Relaxed point defects in PdGe64 (R-3m)

Each is one defect in a periodic cell, named by the atoms that it adds and removes. Nearby atoms may have rearranged, and its site needn't be the most stable one. Unless it was free, the lattice is the bulk crystal's, which may come from another functional.

One interstitial S atom (Ge64PdS), relaxed in r2SCAN with the lattice free:
66
Lattice="8.1528 4.596 6.6318 -8.1355 4.7066 6.5324 0.1045 -9.354 6.6185" pbc="T T T"
Ge 0.053 -2.361 2.92
Ge -1.999 1.161 2.869
Ge 2.066 1.157 2.926
Ge 0.032 -0.017 3.696
Ge 0.041 -6.922 6.165
Ge -1.98 -3.504 6.21
Ge 2.087 -3.526 6.214
Ge -4.005 -0.023 6.193
Ge 0.04 -0.021 6.177
Ge 4.094 -0.025 6.213
Ge 6.055 3.431 6.183
Ge -1.948 3.478 6.198
Ge 2.07 3.486 6.208
Ge -5.812 3.342 6.344
Ge -1.978 -1.183 7.019
Ge 2.067 -1.188 7.022
Ge 0.066 2.306 7.025
Ge 0.063 -4.646 7.07
Ge 4.076 2.292 7.075
Ge -3.851 2.236 7.165
Ge -6.106 -1.166 9.439
Ge -2.04 5.828 9.428
Ge -3.744 -4.75 9.472
Ge 0.162 -4.679 9.535
Ge 4.069 -4.705 9.478
Ge -2.012 -1.199 9.493
Ge 2.055 -1.181 9.499
Ge 6.001 -1.043 9.477
Ge 0.044 2.301 9.499
Ge 4.104 2.32 9.546
Ge 2.074 5.694 9.453
Ge -3.992 2.313 9.578
Ge -1.776 -5.881 10.341
Ge -4.053 -2.397 10.261
Ge 4.081 -2.361 10.304
Ge 0.044 -2.344 10.33
Ge -1.981 1.138 10.319
Ge -6.06 1.16 10.286
Ge 4.119 4.619 10.343
Ge -4.05 4.68 10.289
Ge -0.004 4.652 10.282
Ge 2.132 -5.869 10.361
Ge 2.082 1.141 10.356
Ge 6.118 1.204 10.374
Ge -3.966 -2.344 12.727
Ge -2.006 1.166 12.747
Ge 0.04 4.604 12.746
Ge 0.078 -2.364 12.803
Ge 4.151 -2.386 12.774
Ge 2.112 1.121 12.838
Ge -4.027 -0.008 13.548
Ge 0.014 0.002 13.519
Ge -5.924 -3.485 13.63
Ge -1.946 -3.529 13.584
Ge 2.133 -3.527 13.61
Ge 4.154 -0.083 13.644
Ge -2.021 3.51 13.555
Ge 2.081 3.463 13.609
Ge 0.08 6.877 13.633
Ge 6.167 -3.544 13.652
Ge -0.472 0.295 15.874
Ge -0.16 2.57 16.841
Ge -2.121 -1.203 16.86
S 1.361 0.136 17.068
Ge 2.745 -1.587 17.157
Pd 0.266 -0.16 19.35
